Relaxed structures: CoGaGe

Films of CoGaGe were cut with (001) or (100) faces. Each has the bulk's composition, and bare surfaces. Indices refer to the conventional cell of the ordered crystal (P4/nmm). The in-plane lattice was held at the bulk's, and all atoms relaxed.

CoGaGe (P4/nmm), spin-polarized, relaxed in LDA (our DFT code) (doubtful):
{"group": "P4/nmm", "origin": 2, "cell": {"a": 3.871, "c": 5.399}, "sites": [["Co", "2a", 0.25, 0.75, 0], ["Ga", "2c", 0.25, 0.25, 0.7185], ["Ge", "2c", 0.25, 0.25, 0.2663]]}

The (001) surface of CoGaGe (P4/nmm), 10.9 Å film, spin-polarized, relaxed in r2SCAN (our DFT code):
12
Lattice="3.9598 0 0 0 3.9598 0 0 0 21.5203" pbc="T T F"
Ge 1.98 0 6.366
Ga 0 1.98 6.702
Co 0 0 8.068
Co 1.98 1.98 8.068
Ga 1.98 0 9.509
Ge 0 1.98 9.511
Ge 1.98 0 12.009
Ga 0 1.98 12.011
Co 0 0 13.452
Co 1.98 1.98 13.452
Ga 1.98 0 14.818
Ge 0 1.98 15.155

The (001) surface of CoGaGe (P4/nmm), 10.9 Å film, spin-polarized, relaxed in PBEsol (VASP):
12
Lattice="3.9201 0 0 0 3.9201 0 0 0 21.5203" pbc="T T F"
Ge 1.96 0 6.35
Ga 0 1.96 6.596
Co 0 0 8.061
Co 1.96 1.96 8.061
Ga 1.96 0 9.522
Ge 0 1.96 9.497
Ge 1.96 0 12.023
Ga 0 1.96 11.998
Co 0 0 13.459
Co 1.96 1.96 13.459
Ga 1.96 0 14.925
Ge 0 1.96 15.17

The (001) surface of CoGaGe (P4/nmm), 10.9 Å film, spin-polarized, relaxed in LDA (our DFT code):
12
Lattice="3.8709 0 0 0 3.8709 0 0 0 21.5203" pbc="T T F"
Ge 1.935 0 6.382
Ga 0 1.935 6.611
Co 0 0 8.086
Co 1.935 1.935 8.086
Ga 1.935 0 9.534
Ge 0 1.935 9.509
Ge 1.935 0 12.011
Ga 0 1.935 11.986
Co 0 0 13.435
Co 1.935 1.935 13.435
Ga 1.935 0 14.909
Ge 0 1.935 15.139

The (100) surface of CoGaGe (P4/nmm), 11.8 Å film, spin-polarized, relaxed in r2SCAN (our DFT code):
18
Lattice="3.9598 0 0 0 5.4346 0 0 0 22.7998" pbc="T T F"
Ga 1.98 1.449 6.236
Ge 1.98 4.225 6.224
Co 0 0.012 6.636
Ge 0 1.442 8.427
Ga 0 3.906 8.395
Co 1.98 5.433 8.486
Ga 1.98 1.522 10.413
Ge 1.98 4.008 10.415
Co 0 5.432 10.398
Co 1.98 0.003 12.402
Ge 0 1.427 12.385
Ga 0 3.913 12.387
Co 0 0.002 14.314
Ga 1.98 1.528 14.405
Ge 1.98 3.992 14.372
Co 1.98 5.422 16.164
Ge 0 1.21 16.575
Ga 0 3.986 16.564

The (100) surface of CoGaGe (P4/nmm), 11.8 Å film, spin-polarized, relaxed in PBEsol (VASP):
18
Lattice="3.9201 0 0 0 5.455 0 0 0 22.7998" pbc="T T F"
Ga 1.96 1.474 6.274
Ge 1.96 4.241 6.283
Co 0 0.026 6.687
Ga 0 3.917 8.412
Ge 0 1.461 8.458
Co 1.96 0.001 8.562
Co 0 0.002 10.44
Ga 1.96 1.546 10.426
Ge 1.96 4.004 10.417
Ge 0 1.451 12.383
Ga 0 3.909 12.374
Co 1.96 5.453 12.36
Co 0 5.454 14.237
Ge 1.96 3.994 14.341
Ga 1.96 1.538 14.387
Co 1.96 5.429 16.112
Ge 0 1.214 16.517
Ga 0 3.981 16.526

The (100) surface of CoGaGe (P4/nmm), 11.8 Å film, spin-polarized, relaxed in LDA (our DFT code):
18
Lattice="3.8709 0 0 0 5.3987 0 0 0 22.7998" pbc="T T F"
Ga 1.935 1.451 6.316
Ge 1.935 4.19 6.329
Co 0 0.026 6.732
Ga 0 3.88 8.44
Ge 0 1.448 8.483
Co 1.935 0.001 8.591
Co 0 0.002 10.449
Ga 1.935 1.527 10.435
Ge 1.935 3.961 10.426
Ge 0 1.438 12.374
Ga 0 3.871 12.365
Co 1.935 5.396 12.351
Co 0 5.398 14.209
Ge 1.935 3.951 14.317
Ga 1.935 1.519 14.36
Co 1.935 5.372 16.067
Ge 0 1.209 16.47
Ga 0 3.947 16.484
